Relaxed structures from a DFT study of Ti in place of Zn at the 180° domain wall on (21-30) in wurtzite ZnO

They can include metastable forms and reference structures, such as a clean host or a free molecule. Learned potentials proposed many of the starting structures, and made any amorphous part.

The defect with the wall at one place (O108TiZn107, charge +2), relaxed in r2SCAN+rVV10:
216
Lattice="10.3901 0 0 0 8.5351 0 -0.0003 3.0373 28.6637" pbc="T T T"
O 2.879 0.247 0.393
Zn 4.906 0.249 0.396
O 8.073 0.247 0.395
Zn 10.101 0.248 0.395
O 0.282 2.057 0.753
Zn 2.309 2.054 0.756
O 5.478 2.058 0.754
Zn 7.505 2.054 0.758
O 2.883 5.74 1.466
Zn 4.909 5.736 1.469
O 8.078 5.74 1.47
Zn 10.103 5.734 1.469
O 0.307 7.559 1.796
Zn 2.28 7.56 1.78
O 5.503 7.559 1.796
Zn 7.476 7.56 1.783
O 2.906 2.688 2.505
Zn 4.876 2.683 2.489
O 8.1 2.688 2.51
Zn 10.07 2.682 2.488
Zn 2.281 4.513 2.84
Zn 7.476 4.514 2.845
O 0.309 4.505 2.862
O 5.505 4.506 2.861
Zn 4.875 8.174 3.545
Zn 10.069 8.172 3.545
O 2.905 8.175 3.557
O 8.1 8.175 3.563
O 0.307 1.462 3.913
Zn 2.278 1.464 3.894
O 5.503 1.464 3.914
Zn 7.473 1.464 3.901
O 2.906 5.123 4.62
Zn 4.875 5.122 4.603
O 8.1 5.123 4.627
Zn 10.069 5.119 4.603
Zn 2.279 6.952 4.939
Zn 7.474 6.952 4.946
O 0.307 6.947 4.966
O 5.503 6.95 4.966
Zn 10.067 2.071 5.648
O 2.902 2.076 5.673
Zn 4.873 2.074 5.65
O 8.097 2.077 5.682
O 0.304 3.897 6.032
Zn 2.275 3.902 5.996
O 5.499 3.901 6.031
Zn 7.469 3.904 6.006
O 2.898 7.562 6.726
Zn 4.87 7.561 6.699
O 8.094 7.562 6.736
Zn 10.063 7.557 6.698
Zn 2.27 0.852 7.045
O 0.298 0.849 7.086
O 5.493 0.853 7.085
Zn 7.462 0.853 7.055
O 2.89 4.516 7.787
Zn 4.861 4.517 7.757
O 8.089 4.515 7.802
Zn 10.057 4.514 7.753
O 0.291 6.339 8.147
Zn 2.264 6.343 8.097
O 5.487 6.343 8.142
Zn 7.456 6.344 8.109
O 2.883 1.465 8.84
Zn 4.854 1.465 8.809
Zn 10.039 1.461 8.801
O 8.073 1.467 8.856
Zn 2.256 3.288 9.143
O 0.283 3.283 9.211
O 5.471 3.295 9.204
Zn 7.435 3.292 9.155
O 2.871 6.953 9.895
Zn 4.843 6.958 9.863
O 8.075 6.953 9.913
Zn 10.042 6.964 9.858
Zn 2.251 8.777 10.203
Zn 7.429 8.774 10.216
O 0.276 8.796 10.265
O 5.464 8.786 10.261
Zn 4.82 3.915 10.917
Zn 10.008 3.955 10.869
O 2.84 3.903 10.951
O 8.062 3.903 10.973
O 0.266 5.735 11.323
Zn 2.243 5.742 11.267
O 5.447 5.734 11.31
Zn 7.409 5.737 11.273
Zn 10.01 9.339 11.977
O 2.837 9.387 12.009
Zn 4.82 9.381 11.991
O 8.059 9.396 12.027
Zn 2.294 2.675 12.318
Zn 7.369 2.659 12.273
O 5.435 2.692 12.371
O 0.215 2.725 12.48
Zn 4.818 6.35 13.044
Zn 10.005 6.397 13.013
O 2.836 6.335 13.063
O 8.056 6.325 13.067
O 0.264 8.183 13.434
Zn 2.246 8.168 13.41
O 5.444 8.171 13.418
Zn 7.404 8.156 13.398
O 2.811 3.29 14.113
Zn 4.811 3.301 14.12
O 8.188 3.293 14.115
Ti 10.033 3.303 14.128
O 0.225 5.023 14.454
Zn 2.306 5.142 14.484
O 5.448 5.118 14.469
Zn 7.386 5.177 14.491
O 2.869 8.773 15.173
Zn 4.856 8.776 15.195
O 8.074 8.78 15.155
Zn 10.028 8.759 15.199
O 0.206 2.161 15.427
Zn 7.421 2.02 15.526
O 5.43 2.087 15.506
Zn 2.415 2.058 15.551
O 2.833 5.725 16.226
O 8.089 5.737 16.195
Zn 4.883 5.762 16.244
Zn 10.094 5.811 16.288
Zn 7.487 7.543 16.587
O 0.297 7.598 16.566
Zn 2.338 7.553 16.61
O 5.464 7.565 16.575
O 7.548 2.682 17.334
O 2.325 2.664 17.358
Zn 5.518 2.702 17.412
Zn 0.349 2.714 17.467
O 4.93 4.506 17.723
O 10.142 4.511 17.708
Zn 2.918 4.48 17.774
Zn 8.104 4.487 17.753
O 2.349 8.167 18.439
O 7.542 8.168 18.416
Zn 0.338 8.177 18.493
Zn 5.519 8.174 18.478
O 10.105 9.994 18.749
Zn 2.959 9.98 18.806
O 4.921 10 18.76
Zn 8.128 9.99 18.777
Zn 0.344 5.126 19.512
O 2.31 5.115 19.477
Zn 5.542 5.123 19.502
O 7.512 5.121 19.462
O 4.913 6.944 19.828
O 10.101 6.944 19.822
Zn 8.129 6.951 19.848
Zn 2.946 6.939 19.862
O 2.306 10.606 20.521
O 7.51 10.605 20.512
Zn 0.338 10.605 20.567
Zn 5.542 10.609 20.565
Zn 2.939 3.892 20.916
O 4.907 3.897 20.873
Zn 8.128 3.896 20.905
O 10.098 3.894 20.869
Zn 0.335 7.553 21.621
O 2.303 7.555 21.587
Zn 5.532 7.557 21.621
O 7.501 7.556 21.582
O 4.899 9.384 21.93
O 10.093 9.38 21.929
Zn 2.928 9.383 21.961
Zn 8.121 9.385 21.956
O 2.299 4.508 22.64
O 7.496 4.508 22.635
Zn 0.329 4.503 22.661
Zn 5.525 4.506 22.663
Zn 2.926 6.334 23.018
O 4.896 6.332 22.992
Zn 8.12 6.335 23.014
O 10.091 6.328 22.991
Zn 0.325 9.989 23.719
O 2.297 9.992 23.698
Zn 5.521 9.991 23.719
O 7.493 9.992 23.695
O 4.895 3.284 24.043
O 10.09 3.282 24.041
Zn 2.926 3.285 24.062
Zn 8.12 3.286 24.059
Zn 0.328 6.941 24.768
O 2.297 6.944 24.756
Zn 5.523 6.943 24.769
O 7.493 6.943 24.754
Zn 2.927 8.769 25.117
O 4.896 8.768 25.105
Zn 8.121 8.77 25.116
O 10.091 8.766 25.104
Zn 0.325 3.891 25.819
O 2.297 3.9 25.806
Zn 5.521 3.893 25.82
O 7.493 3.9 25.804
Zn 2.926 5.723 26.177
O 4.897 5.718 26.161
Zn 8.121 5.723 26.176
O 10.091 5.717 26.16
Zn 0.327 9.38 26.881
O 2.3 9.382 26.869
Zn 5.523 9.381 26.881
O 7.496 9.382 26.869
Zn 2.896 11.206 27.194
O 4.921 11.201 27.197
Zn 8.09 11.206 27.195
O 10.115 11.201 27.197
O 2.326 6.349 27.914
O 7.523 6.348 27.915
Zn 0.299 6.351 27.907
Zn 5.495 6.351 27.908
Zn 2.899 8.158 28.266
O 4.926 8.159 28.271
Zn 8.093 8.158 28.268
O 10.12 8.159 28.271

The defect with the wall at one place (O108TiZn107, charge +2), relaxed in r2SCAN+rVV10:
216
Lattice="10.3901 0 0 0 8.5351 0 -0.0003 3.0373 28.6637" pbc="T T T"
O 2.883 0.246 0.394
Zn 4.911 0.249 0.398
O 8.078 0.246 0.395
Zn 10.105 0.249 0.397
O 0.286 2.058 0.752
Zn 2.314 2.054 0.754
O 5.482 2.059 0.753
Zn 7.509 2.054 0.757
O 2.886 5.74 1.468
Zn 4.912 5.736 1.471
O 8.081 5.739 1.47
Zn 10.106 5.735 1.47
O 0.31 7.559 1.797
Zn 2.283 7.559 1.78
O 5.506 7.56 1.798
Zn 7.479 7.56 1.783
O 2.907 2.688 2.505
Zn 4.878 2.684 2.488
O 8.102 2.688 2.509
Zn 10.072 2.683 2.487
Zn 2.282 4.513 2.841
Zn 7.478 4.514 2.846
O 0.311 4.505 2.863
O 5.506 4.507 2.863
Zn 4.875 8.175 3.546
Zn 10.069 8.172 3.545
O 2.905 8.176 3.558
O 8.1 8.175 3.564
O 0.307 1.463 3.912
Zn 2.277 1.464 3.893
O 5.503 1.465 3.914
Zn 7.472 1.465 3.9
O 2.904 5.124 4.62
Zn 4.874 5.122 4.604
O 8.099 5.123 4.628
Zn 10.067 5.12 4.603
Zn 2.277 6.952 4.939
Zn 7.472 6.953 4.947
O 0.305 6.948 4.967
O 5.501 6.951 4.968
Zn 4.871 2.076 5.649
Zn 10.064 2.072 5.646
O 2.9 2.078 5.672
O 8.094 2.078 5.682
O 0.301 3.898 6.033
Zn 2.272 3.903 5.996
O 5.496 3.902 6.033
Zn 7.465 3.905 6.008
O 2.894 7.563 6.727
Zn 4.865 7.562 6.7
O 8.089 7.564 6.738
Zn 10.059 7.558 6.698
Zn 2.264 0.854 7.042
O 0.293 0.851 7.084
O 5.488 0.855 7.084
Zn 7.456 0.855 7.054
O 2.884 4.518 7.787
Zn 4.855 4.518 7.758
O 8.083 4.516 7.804
Zn 10.051 4.515 7.752
O 0.284 6.34 8.146
Zn 2.257 6.344 8.096
O 5.48 6.344 8.144
Zn 7.449 6.345 8.11
O 2.874 1.469 8.836
Zn 4.845 1.468 8.807
Zn 10.03 1.464 8.797
O 8.065 1.47 8.855
Zn 2.248 3.291 9.143
O 0.274 3.285 9.212
O 5.462 3.296 9.207
Zn 7.426 3.294 9.159
O 2.861 6.955 9.895
Zn 4.833 6.959 9.864
O 8.065 6.954 9.915
Zn 10.032 6.965 9.857
Zn 2.24 8.78 10.196
Zn 7.417 8.776 10.212
O 0.265 8.798 10.26
O 5.453 8.788 10.258
Zn 4.811 3.917 10.921
Zn 9.993 3.96 10.866
O 2.83 3.906 10.952
O 8.048 3.905 10.978
O 0.253 5.738 11.323
Zn 2.231 5.744 11.267
O 5.435 5.737 11.314
Zn 7.397 5.741 11.277
Zn 9.993 9.342 11.969
O 2.822 9.392 12.001
Zn 4.804 9.383 11.984
O 8.044 9.399 12.022
Zn 2.283 2.68 12.319
Zn 7.356 2.661 12.284
O 5.42 2.692 12.377
O 0.199 2.728 12.477
Zn 9.991 6.396 13.015
O 2.82 6.337 13.066
Zn 4.804 6.348 13.051
O 8.041 6.333 13.073
O 0.247 8.188 13.426
Zn 2.23 8.172 13.399
O 5.425 8.176 13.414
Zn 7.385 8.167 13.396
O 2.787 3.285 14.117
Zn 4.783 3.299 14.121
O 8.177 3.291 14.117
Ti 10.016 3.305 14.12
O 0.204 5.02 14.449
Zn 2.286 5.138 14.479
O 5.43 5.114 14.47
Zn 7.366 5.17 14.478
Zn 10.001 8.741 15.189
O 2.843 8.783 15.16
Zn 4.827 8.779 15.185
O 8.051 8.79 15.152
O 0.217 2.157 15.434
O 5.444 2.09 15.516
Zn 7.381 2.028 15.598
Zn 2.3 2.057 15.566
O 2.863 5.722 16.223
O 8.077 5.715 16.206
Zn 4.848 5.745 16.273
Zn 10.024 5.787 16.341
Zn 7.464 7.544 16.561
O 0.28 7.581 16.551
Zn 2.322 7.555 16.584
O 5.446 7.567 16.56
O 2.836 2.676 17.284
Zn 4.882 2.715 17.307
O 8.09 2.694 17.251
Zn 10.096 2.746 17.365
O 0.3 4.534 17.619
O 5.461 4.518 17.632
Zn 7.483 4.495 17.649
Zn 2.337 4.505 17.67
O 2.354 8.152 18.419
O 7.547 8.157 18.396
Zn 0.342 8.174 18.472
Zn 5.518 8.177 18.458
Zn 2.927 9.954 18.835
O 4.946 9.99 18.774
Zn 8.112 9.957 18.81
O 10.147 9.984 18.766
O 2.357 5.119 19.496
Zn 5.525 5.128 19.539
O 7.547 5.118 19.475
Zn 0.345 5.132 19.55
O 4.928 6.95 19.821
Zn 8.14 6.941 19.834
O 10.115 6.946 19.814
Zn 2.961 6.94 19.853
O 2.321 10.602 20.537
O 7.522 10.603 20.518
Zn 0.355 10.601 20.562
Zn 5.551 10.603 20.556
Zn 2.955 3.89 20.914
O 4.922 3.89 20.882
Zn 8.141 3.897 20.899
O 10.113 3.888 20.874
Zn 0.35 7.558 21.616
O 2.318 7.557 21.581
Zn 5.55 7.56 21.618
O 7.518 7.556 21.572
O 4.917 9.384 21.935
O 10.108 9.381 21.933
Zn 2.948 9.378 21.973
Zn 8.138 9.381 21.963
O 2.314 4.505 22.642
O 7.512 4.505 22.635
Zn 0.345 4.501 22.668
Zn 5.543 4.505 22.671
Zn 2.94 6.333 23.011
O 4.911 6.332 22.985
Zn 8.134 6.334 23.006
O 10.106 6.329 22.983
Zn 0.339 9.988 23.721
O 2.31 9.992 23.704
Zn 5.535 9.991 23.723
O 7.506 9.992 23.698
O 4.908 3.284 24.046
O 10.103 3.281 24.044
Zn 2.939 3.285 24.065
Zn 8.134 3.285 24.061
O 7.506 6.942 24.747
Zn 0.34 6.941 24.763
O 2.31 6.942 24.751
Zn 5.535 6.942 24.765
Zn 2.939 8.766 25.121
O 4.908 8.766 25.106
Zn 8.133 8.767 25.117
O 10.102 8.764 25.105
Zn 0.336 3.892 25.822
O 2.307 3.9 25.807
Zn 5.532 3.893 25.824
O 7.503 3.9 25.805
Zn 2.936 5.723 26.174
O 4.907 5.72 26.158
Zn 8.131 5.724 26.173
O 10.101 5.718 26.156
Zn 0.335 9.38 26.882
O 2.308 9.381 26.871
Zn 5.532 9.381 26.883
O 7.505 9.38 26.869
Zn 2.904 11.204 27.195
O 4.93 11.201 27.199
Zn 8.098 11.205 27.195
O 10.124 11.2 27.198
O 2.333 6.348 27.911
O 7.53 6.347 27.912
Zn 0.306 6.352 27.905
Zn 5.502 6.352 27.907
Zn 2.906 8.156 28.268
O 4.933 8.16 28.273
Zn 8.099 8.157 28.268
O 10.127 8.159 28.272
